Relaxed structures: P-3m1 Ta2C(0001) on Imma Zn2SnO4(101) [spinel (111)]

8 cells of Ta2C(0001) on 2 of Zn2SnO4(101), with [11-20] along [1-1-1]; the film is strained by +0.5% and −2.1% in the plane and +0.7% along its normal. The learned potential PET-MAD placed the film on the substrate, for up to three pairs of terminations. DFT then relaxed up to 6 Å on each side of the interface, with the rest of the substrate held and the rest of the film rigid, and the same atoms of each slab alone.

The interface (24 C, 80 O, 20 Sn, 48 Ta and 40 Zn atoms), relaxed in r2SCAN+rVV10:
212
Lattice="-2.939 5.3651 0 -9.2958 -5.3651 0 0 0 51.2" pbc="T T F"
Zn -8.636 -0.339 6.697
Zn -8.955 -3.844 7.532
Zn -5.716 1.658 7.509
O -8.888 -1.935 7.614
O -10.181 0.592 7.589
O -7.394 0.719 7.579
O -4.175 0.649 7.718
O -5.74 3.475 7.701
O -5.854 -1.99 7.85
O -1.223 0.619 7.755
O -2.545 3.327 7.789
Zn -4.16 4.213 8.676
Sn -4.255 -1.083 8.79
Sn -2.668 1.545 8.794
Sn -10.418 -1.152 8.887
Sn -8.783 1.63 8.869
Zn -7.268 -1.124 9.036
O -8.858 -0.188 9.927
O -10.462 -2.86 10.036
O -11.836 -0.321 10.046
O -2.789 -0.178 9.997
O -7.302 2.487 10.023
O -4.04 2.52 10.009
O -7.276 -2.903 10.053
O -5.735 -0.325 10.065
Zn -5.608 1.558 10.643
Zn -8.883 -3.858 10.675
Zn -5.777 -1.985 11.327
Zn -2.704 3.379 11.289
Zn -8.966 -0.125 12.016
Zn -2.848 -0.125 12.016
O -8.915 -3.779 12.635
O -10.571 -1.108 12.624
O -7.317 -1.101 12.629
O -4.454 -1.108 12.624
O -5.736 1.586 12.635
O -8.874 1.756 12.624
O -2.757 1.756 12.624
O -4.139 4.264 12.629
Zn -10.49 -2.845 13.783
Sn -7.432 -2.845 13.783
Sn -11.96 -0.163 13.783
Sn -5.843 -0.163 13.783
Zn -7.312 2.52 13.783
Sn -4.253 2.52 13.783
O -8.928 -2.082 14.942
O -5.949 -1.912 14.931
O -10.485 0.775 14.937
O -7.231 0.782 14.942
O -4.368 0.775 14.937
O -1.114 0.782 14.942
O -5.75 3.283 14.942
O -2.77 3.453 14.931
Zn -8.837 -0.201 15.55
Zn -2.72 -0.201 15.55
Zn -9.027 -3.712 16.245
Zn -5.848 1.653 16.245
Zn -6.038 -1.859 16.939
Zn -2.86 3.506 16.939
O -7.644 -2.842 17.547
O -12.065 0.022 17.547
O -5.947 0.022 17.547
O -4.466 2.523 17.547
O -10.508 -2.835 17.552
O -8.927 -0.148 17.558
O -2.809 -0.148 17.558
O -7.329 2.53 17.552
Sn -9.033 -1.897 18.706
Zn -10.502 0.786 18.706
Sn -7.444 0.786 18.706
Zn -4.385 0.786 18.706
Sn -1.326 0.786 18.706
Sn -5.854 3.468 18.706
O -9.139 -3.646 19.854
O -10.421 -0.952 19.865
O -7.558 -0.959 19.861
O -4.304 -0.952 19.865
O -8.94 1.549 19.865
O -2.822 1.549 19.865
O -5.96 1.719 19.854
O -4.379 4.406 19.861
Zn -5.91 -1.935 20.473
Zn -2.731 3.43 20.473
Zn -9.039 -0.081 21.168
Zn -2.921 -0.081 21.168
Zn -9.229 -3.593 21.862
Zn -6.05 1.772 21.862
O -5.999 -1.882 22.482
O -9.137 -1.712 22.471
O -3.02 -1.712 22.471
O -10.52 0.796 22.475
O -7.656 0.789 22.471
O -4.402 0.796 22.475
O -1.538 0.789 22.471
O -2.821 3.483 22.482
Sn -10.634 -0.949 23.629
Zn -7.575 -0.949 23.629
Sn -4.516 -0.949 23.629
Sn -9.044 1.734 23.629
Sn -2.927 1.734 23.629
Zn -4.397 4.417 23.629
O -10.748 -2.693 24.784
O -7.494 -2.686 24.788
O -12.13 -0.185 24.788
O -6.013 -0.185 24.788
O -9.151 -0.015 24.777
O -3.033 -0.015 24.777
O -7.57 2.672 24.784
O -4.316 2.679 24.788
Zn -5.893 1.695 25.245
Zn -9.108 -3.673 25.437
Zn -6.327 -1.713 26.035
Zn -2.906 3.561 26.127
Zn -9.291 -0.01 26.763
Zn -3.046 0.082 26.759
O -6.395 -3.453 27.272
O -4.673 -0.956 27.337
O -5.809 1.692 27.279
O -7.611 -0.96 27.413
O -9.224 -3.604 27.498
O -10.847 -0.947 27.51
O -2.963 1.925 27.499
O -4.369 4.456 27.478
Zn -7.526 2.487 27.635
Sn -6.038 -0.029 28.525
Sn -7.738 -2.67 28.632
Sn -4.496 2.694 28.599
Sn -9.281 -5.334 28.673
Zn -10.736 -2.661 28.696
O -7.609 1.048 29.159
O -6.278 -1.683 29.729
O -4.71 0.979 29.743
O -5.976 3.518 29.673
O -7.816 -4.392 29.812
O -9.204 -1.886 29.848
O -3.035 3.632 29.846
O -1.357 0.984 29.866
Zn -3.038 0.016 30.115
Zn -8.974 0.068 30.122
Zn -7.594 2.6 30.301
Ta -1.467 0.958 32.048
Ta -2.988 3.609 31.994
Ta -7.743 -4.412 32.078
Ta -9.2 -1.775 32.055
Ta -6.205 -1.705 32.136
Ta -4.628 0.937 32.106
Ta -3.082 -1.767 32.153
Ta -7.62 0.917 32.282
C -9.256 -3.535 33.349
C -10.733 -0.854 33.308
C -1.527 -0.837 33.331
C -3.022 1.834 33.308
C -6.225 -3.519 33.394
C -7.702 -0.884 33.43
C -4.615 -0.844 33.37
C -6.064 1.845 33.443
Ta -9.303 -5.324 34.57
Ta -10.778 -2.634 34.562
Ta -7.74 -2.65 34.62
Ta -4.662 -2.62 34.637
Ta -9.214 0.032 34.624
Ta -6.125 0.044 34.649
Ta -3.054 0.06 34.584
Ta -4.515 2.738 34.604
Ta -7.781 -4.406 37.064
Ta -9.25 -1.724 37.064
Ta -6.192 -1.724 37.064
Ta -3.133 -1.724 37.064
Ta -7.661 0.959 37.064
Ta -4.603 0.959 37.064
Ta -1.544 0.959 37.064
Ta -3.013 3.641 37.064
C -9.291 -3.512 38.328
C -6.232 -3.512 38.328
C -10.761 -0.83 38.328
C -7.702 -0.83 38.328
C -4.643 -0.83 38.328
C -1.585 -0.83 38.328
C -6.113 1.853 38.328
C -3.054 1.853 38.328
Ta -7.745 -2.618 39.592
Ta -4.686 -2.618 39.592
Ta -9.214 0.065 39.592
Ta -6.155 0.065 39.592
Ta -3.097 0.065 39.592
Ta -0.038 0.065 39.592
Ta -4.566 2.748 39.592
Ta -1.507 2.748 39.592
Ta -7.803 -4.399 42.012
Ta -9.272 -1.717 42.012
Ta -6.213 -1.717 42.012
Ta -3.155 -1.717 42.012
Ta -7.683 0.966 42.012
Ta -4.624 0.966 42.012
Ta -1.565 0.966 42.012
Ta -3.035 3.648 42.012
C -9.316 -3.505 43.274
C -6.257 -3.505 43.274
C -10.786 -0.823 43.274
C -7.727 -0.823 43.274
C -4.668 -0.823 43.274
C -1.609 -0.823 43.274
C -6.138 1.86 43.274
C -3.079 1.86 43.274
Ta -7.765 -2.611 44.553
Ta -4.707 -2.611 44.553
Ta -9.235 0.071 44.553
Ta -6.176 0.071 44.553
Ta -3.118 0.071 44.553
Ta -0.059 0.071 44.553
Ta -4.587 2.754 44.553
Ta -1.528 2.754 44.553

The strained slab of P-3m1 Ta2C(0001) alone (24 C and 48 Ta atoms), relaxed in r2SCAN+rVV10:
72
Lattice="-2.939 5.3651 0 -9.2958 -5.3651 0 0 0 25.6" pbc="T T F"
Ta -7.734 -4.436 6.596
Ta -9.203 -1.754 6.596
Ta -6.144 -1.754 6.596
Ta -3.086 -1.754 6.596
Ta -7.614 0.929 6.596
Ta -4.555 0.929 6.596
Ta -1.497 0.929 6.596
Ta -2.966 3.611 6.596
C -9.248 -3.541 7.828
C -6.19 -3.541 7.828
C -10.718 -0.858 7.828
C -7.659 -0.858 7.828
C -4.601 -0.858 7.828
C -1.542 -0.858 7.828
C -6.07 1.824 7.828
C -3.011 1.824 7.828
Ta -9.297 -5.329 9.08
Ta -10.767 -2.646 9.08
Ta -7.708 -2.646 9.08
Ta -4.649 -2.646 9.08
Ta -9.178 0.037 9.08
Ta -6.119 0.037 9.08
Ta -3.06 0.037 9.08
Ta -4.53 2.719 9.08
Ta -7.771 -4.412 11.536
Ta -9.24 -1.729 11.536
Ta -6.181 -1.729 11.536
Ta -3.123 -1.729 11.536
Ta -7.651 0.953 11.536
Ta -4.592 0.953 11.536
Ta -1.534 0.953 11.536
Ta -3.003 3.636 11.536
C -9.281 -3.518 12.8
C -6.222 -3.518 12.8
C -10.75 -0.835 12.8
C -7.692 -0.835 12.8
C -4.633 -0.835 12.8
C -1.574 -0.835 12.8
C -6.102 1.847 12.8
C -3.044 1.847 12.8
Ta -9.323 -5.306 14.064
Ta -10.793 -2.623 14.064
Ta -7.734 -2.623 14.064
Ta -4.676 -2.623 14.064
Ta -9.204 0.059 14.064
Ta -6.145 0.06 14.064
Ta -3.086 0.059 14.064
Ta -4.556 2.742 14.064
Ta -7.792 -4.405 16.484
Ta -9.262 -1.722 16.484
Ta -6.203 -1.722 16.484
Ta -3.144 -1.722 16.484
Ta -7.672 0.96 16.484
Ta -4.614 0.96 16.484
Ta -1.555 0.96 16.484
Ta -3.025 3.643 16.484
C -9.306 -3.511 17.746
C -6.247 -3.511 17.746
C -10.775 -0.828 17.746
C -7.716 -0.828 17.746
C -4.658 -0.828 17.746
C -1.599 -0.828 17.746
C -6.127 1.854 17.746
C -3.069 1.854 17.746
Ta -7.755 -2.617 19.025
Ta -4.696 -2.617 19.025
Ta -9.225 0.066 19.025
Ta -6.166 0.066 19.025
Ta -3.107 0.066 19.025
Ta -0.049 0.066 19.025
Ta -4.577 2.748 19.025
Ta -1.518 2.748 19.025
